Relaxed structures: I4/mmm In(101) on Pnnm OsP2(010)

3 cells of In(101) on 2 of OsP2(010), with [13-1] along [001]; the film is strained by +2.4% and +1.9% in the plane and −3.5% along its normal. The learned potential PET-MAD placed the film on the substrate, for up to three pairs of terminations. DFT then relaxed up to 6 Å on each side of the interface, with the rest of the substrate held and the rest of the film rigid, and the same atoms of each slab alone.

The interface (In15Os16P32), relaxed in r2SCAN+rVV10:
63
Lattice="-5.8624 0 0 -2.9312 -5.088 0 0 0 48" pbc="T T F"
P -5.863 -0.816 6.746
P -2.932 -0.816 6.746
Os -4.4 -2.476 7.607
Os -1.469 -2.476 7.607
P -5.862 -4.213 8.234
P -2.931 -4.213 8.234
P -4.395 -1.718 9.697
P -1.464 -1.718 9.697
Os -5.862 -5.084 10.453
Os -2.931 -5.084 10.453
P -7.326 -3.394 11.188
P -4.394 -3.394 11.188
P -5.862 -0.828 12.639
P -2.931 -0.828 12.639
Os -4.397 -2.544 13.388
Os -1.466 -2.544 13.388
P -5.862 -4.26 14.136
P -2.931 -4.26 14.136
P -4.397 -1.716 15.587
P -1.466 -1.716 15.587
Os -2.931 0 16.335
Os 0 0 16.335
P -7.328 -3.372 17.083
P -4.397 -3.372 17.083
P -5.862 -0.828 18.534
P -2.931 -0.828 18.534
Os -4.397 -2.544 19.282
Os -1.466 -2.544 19.282
P -5.862 -4.26 20.03
P -2.931 -4.26 20.03
P -4.397 -1.716 21.481
P -1.466 -1.716 21.481
Os -2.931 0 22.23
Os 0 0 22.23
P -7.328 -3.372 22.978
P -4.397 -3.372 22.978
P -5.848 -0.836 24.427
P -2.942 -0.837 24.426
Os -4.394 -2.562 25.191
Os -1.464 -2.528 25.157
P -5.87 -4.264 25.935
P -2.92 -4.264 25.939
P -1.464 -1.648 27.287
P -4.396 -1.713 27.411
Os -5.87 -5.056 28.099
Os -2.915 -5.053 28.11
P -7.321 -3.291 28.742
P -4.389 -3.387 28.883
In -1.45 -1.24 30.461
In -4.367 -0.305 30.69
In -4.662 -3.193 31.59
In -7.427 -3.322 33.033
In -1.113 -0.252 33.614
In -3.988 -1.275 33.826
In -5.733 -4.676 36.274
In -2.802 -2.98 36.274
In -5.733 -1.284 36.274
In -7.696 -4.671 38.814
In -4.764 -2.975 38.814
In -1.833 -1.279 38.814
In -3.793 -4.655 41.456
In -6.725 -2.959 41.456
In -3.793 -1.263 41.456

The strained slab of I4/mmm In(101) alone (In15), relaxed in r2SCAN+rVV10:
15
Lattice="-5.8624 0 0 -2.9312 -5.088 0 0 0 24" pbc="T T F"
In -7.698 -4.853 6.834
In -4.767 -3.157 6.834
In -1.836 -1.461 6.834
In -3.804 -4.837 9.489
In -6.735 -3.141 9.489
In -3.804 -1.445 9.489
In -5.764 -4.831 11.994
In -2.833 -3.135 11.994
In -5.764 -1.439 11.994
In -7.727 -4.826 14.534
In -4.796 -3.13 14.534
In -1.864 -1.434 14.534
In -3.825 -4.81 17.176
In -6.756 -3.114 17.176
In -3.825 -1.418 17.176
